Relaxed surfaces of In2Te3 (R-3m)

Miller indices refer to the conventional cell with roughly a = 4.3 Å, c = 29.4 Å. A slab's termination, or an adsorbate's site, needn't be the most stable one. Unless it was free, the lattice is the bulk crystal's, which may come from another functional.

A (0001) slab (2 In and 3 Te atoms), relaxed in RPBE with the first atom held:
5
Lattice="4.2646 0 0 -2.1323 3.6933 0 0 0 21.3757" pbc="T T F"
Te 0 2.462 10.688
Te 0 0 7.078
In 2.132 1.231 8.63
In 0 0 12.745
Te 2.132 1.231 14.297

A (0001) slab with CO added as an adsorbate (1 C, 6 In, 1 O and 9 Te atoms), relaxed in RPBE with the first 9 atoms held:
17
Lattice="0 7.3866 0 -6.397 3.6933 0 0 0 21.3757" pbc="T T F"
Te 0 0 5.828
Te -2.132 3.693 5.828
Te -4.265 7.387 5.828
In -2.132 1.231 7.38
In -4.265 4.924 7.38
In 0 4.924 7.38
Te -4.265 2.462 9.438
Te 0 2.462 9.438
Te -2.132 6.155 9.438
In -6.386 3.706 11.494
In -2.119 3.708 11.494
In -4.252 7.4 11.494
Te -2.122 1.243 13.043
Te -4.25 4.939 13.043
Te -6.387 8.631 13.043
C -6.051 4.702 17.624
O -5.976 5.722 18.126

A (0001) slab with CO2H added as an adsorbate (1 C, 1 H, 6 In, 2 O and 9 Te atoms), relaxed in RPBE with the first 9 atoms held:
19
Lattice="0 7.3866 0 -6.397 3.6933 0 0 0 21.3757" pbc="T T F"
Te 0 0 5.828
Te -2.132 3.693 5.828
Te -4.265 7.387 5.828
In -2.132 1.231 7.38
In -4.265 4.924 7.38
In 0 4.924 7.38
Te -4.265 2.462 9.438
Te 0 2.462 9.438
Te -2.132 6.155 9.438
In -0.183 7.277 11.378
In -4.198 7.662 11.428
In -1.837 3.564 11.487
Te -4.211 4.95 12.728
Te -2.061 1.214 13.162
Te -6.323 8.64 13.165
H -5.176 6.607 14.908
C -4.189 4.955 15.02
O -3.654 4.069 15.619
O -4.809 6 15.588

A (0001) slab (6 In and 9 Te atoms), relaxed in RPBE with the first 9 atoms held:
15
Lattice="0 7.3866 0 -6.397 3.6933 0 0 0 21.3757" pbc="T T F"
Te 0 0 5.828
Te -2.132 3.693 5.828
Te -4.265 7.387 5.828
In -2.132 1.231 7.38
In -4.265 4.924 7.38
In 0 4.924 7.38
Te -4.265 2.462 9.438
Te 0 2.462 9.438
Te -2.132 6.155 9.438
In -6.363 3.694 11.492
In -2.099 3.694 11.496
In -4.231 7.387 11.495
Te -2.099 1.231 13.045
Te -4.233 4.924 13.045
Te -6.365 8.619 13.045

A (0001) slab with N added as an adsorbate (6 In, 1 N and 9 Te atoms), relaxed in RPBE with the first 9 atoms held:
16
Lattice="0 7.3866 0 -6.397 3.6933 0 0 0 21.3757" pbc="T T F"
Te 0 0 5.828
Te -2.132 3.693 5.828
Te -4.265 7.387 5.828
In -2.132 1.231 7.38
In -4.265 4.924 7.38
In 0 4.924 7.38
Te -4.265 2.462 9.438
Te 0 2.462 9.438
Te -2.132 6.155 9.438
In -2.103 3.736 11.278
In -0.023 7.34 11.278
In -4.321 7.419 11.389
Te -0.057 4.957 13.131
Te -3.825 5.072 13.321
Te -2.04 8.163 13.321
N -2.021 6.091 13.744

A (0001) slab with C added as an adsorbate (1 C, 6 In and 9 Te atoms), relaxed in RPBE with the first 9 atoms held:
16
Lattice="0 7.3866 0 -6.397 3.6933 0 0 0 21.3757" pbc="T T F"
Te 0 0 5.828
Te -2.132 3.693 5.828
Te -4.265 7.387 5.828
In -2.132 1.231 7.38
In -4.265 4.924 7.38
In 0 4.924 7.38
Te -4.265 2.462 9.438
Te 0 2.462 9.438
Te -2.132 6.155 9.438
In -6.394 3.695 11.3
In -2.132 3.69 11.3
In -4.268 7.388 11.302
Te -3.953 5.102 13.449
Te -0.308 5.102 13.446
Te -2.13 8.259 13.449
C -2.131 6.154 13.544
